Relaxed structures: Ni(001) on HfO2(101) (tetragonal zirconia structure)

The metal film is strained to fit the substrate, and the learned potential PET-MAD placed it. DFT then relaxed the substrate's upper half and the film's two nearest planes, with the rest of the film rigid.

The substrate's slab alone (24 Hf and 48 O atoms), relaxed in r2SCAN+rVV10:
72
Lattice="-6.2853 3.5686 0 -6.2853 -10.7058 0 0 0 25.5468" pbc="T T F"
O -7.322 -9.108 5.5
O -7.322 -5.54 5.5
O -7.322 -1.971 5.5
O -7.322 1.598 5.5
O -10.786 -7.182 5.749
O -4.501 -7.182 5.749
O -4.501 -3.613 5.749
O -4.501 -0.045 5.749
Hf -5.469 -8.986 6.359
Hf -8.534 -7.074 6.448
Hf -5.469 -5.418 6.359
Hf -8.534 -3.506 6.448
Hf -2.248 -3.506 6.448
Hf -5.469 -1.849 6.359
Hf -2.248 0.063 6.448
Hf -5.469 1.719 6.359
O -9.366 -8.916 7.045
O -9.366 -5.347 7.045
O -9.366 -1.778 7.045
O -3.081 -1.778 7.045
O -6.664 -7.262 7.266
O -6.664 -3.693 7.266
O -6.664 -0.125 7.266
O -0.379 -0.125 7.266
O -11.522 -5.47 8.417
O -5.237 -5.47 8.417
O -5.237 -1.901 8.417
O -5.237 1.667 8.417
O -8.788 -7.137 8.719
O -8.788 -3.569 8.719
O -2.503 -3.569 8.719
O -2.503 0 8.719
Hf -6.492 -7.137 9.303
Hf -9.635 -5.353 9.303
Hf -3.349 -5.353 9.303
Hf -6.492 -3.569 9.303
Hf -3.349 -1.784 9.303
Hf -6.492 0 9.303
Hf -0.207 0 9.303
Hf -3.349 1.784 9.303
O -7.376 -8.926 9.901
O -7.376 -5.357 9.901
O -7.376 -1.789 9.901
O -1.091 -1.789 9.901
O -10.897 -7.254 10.186
O -4.612 -7.254 10.186
O -4.612 -3.685 10.186
O -4.612 -0.117 10.186
O -9.482 -5.475 11.343
O -9.482 -1.906 11.343
O -3.196 -1.906 11.343
O -3.196 1.662 11.343
O -6.76 -7.138 11.558
O -6.76 -3.57 11.558
O -6.76 -0.001 11.558
O -0.474 -0.001 11.558
Hf -7.607 -8.871 12.152
Hf -10.673 -7.2 12.247
Hf -4.387 -7.2 12.247
Hf -7.607 -5.303 12.152
Hf -4.387 -3.631 12.247
Hf -7.607 -1.734 12.152
Hf -1.322 -1.734 12.152
Hf -4.387 -0.062 12.247
O -5.353 -8.967 12.861
O -5.353 -5.398 12.861
O -5.353 -1.83 12.861
O -5.353 1.739 12.861
O -8.81 -7.31 13.096
O -8.81 -3.742 13.096
O -2.525 -3.742 13.096
O -2.525 -0.173 13.096

The strained film alone (60 Ni atoms), relaxed in r2SCAN+rVV10:
60
Lattice="-6.2853 3.5686 0 -6.2853 -10.7058 0 0 0 25.5468" pbc="T T F"
Ni -7.077 -7.582 15.305
Ni -9.172 -6.393 15.305
Ni -5.82 -5.441 15.305
Ni -11.267 -5.203 15.305
Ni -7.915 -4.252 15.305
Ni -4.562 -3.3 15.305
Ni -10.01 -3.062 15.305
Ni -6.658 -2.11 15.305
Ni -3.305 -1.159 15.305
Ni -8.753 -0.921 15.305
Ni -5.4 0.031 15.305
Ni -2.048 0.982 15.305
Ni -7.496 1.22 15.305
Ni -4.143 2.172 15.305
Ni -6.239 3.361 15.305
Ni -6.658 -9.248 16.981
Ni -8.753 -8.058 16.981
Ni -5.4 -7.107 16.981
Ni -10.848 -6.869 16.981
Ni -7.496 -5.917 16.981
Ni -4.143 -4.965 16.981
Ni -9.591 -4.727 16.981
Ni -6.239 -3.776 16.981
Ni -2.886 -2.824 16.981
Ni -8.334 -2.586 16.981
Ni -4.981 -1.635 16.981
Ni -1.629 -0.683 16.981
Ni -7.077 -0.445 16.981
Ni -3.724 0.506 16.981
Ni -5.819 1.696 16.981
Ni -7.077 -7.583 18.751
Ni -9.172 -6.394 18.751
Ni -5.82 -5.442 18.751
Ni -11.268 -5.204 18.751
Ni -7.915 -4.252 18.751
Ni -4.563 -3.301 18.751
Ni -10.011 -3.063 18.751
Ni -6.658 -2.111 18.751
Ni -3.306 -1.16 18.751
Ni -8.753 -0.922 18.751
Ni -5.401 0.03 18.751
Ni -2.049 0.981 18.751
Ni -7.496 1.219 18.751
Ni -4.144 2.171 18.751
Ni -6.239 3.36 18.751
Ni -6.658 -9.249 20.484
Ni -8.754 -8.059 20.484
Ni -5.401 -7.107 20.484
Ni -10.849 -6.869 20.484
Ni -7.496 -5.918 20.484
Ni -4.144 -4.966 20.484
Ni -9.591 -4.728 20.484
Ni -6.239 -3.777 20.484
Ni -2.887 -2.825 20.484
Ni -8.335 -2.587 20.484
Ni -4.982 -1.636 20.484
Ni -1.63 -0.684 20.484
Ni -7.077 -0.446 20.484
Ni -3.725 0.506 20.484
Ni -5.82 1.695 20.484
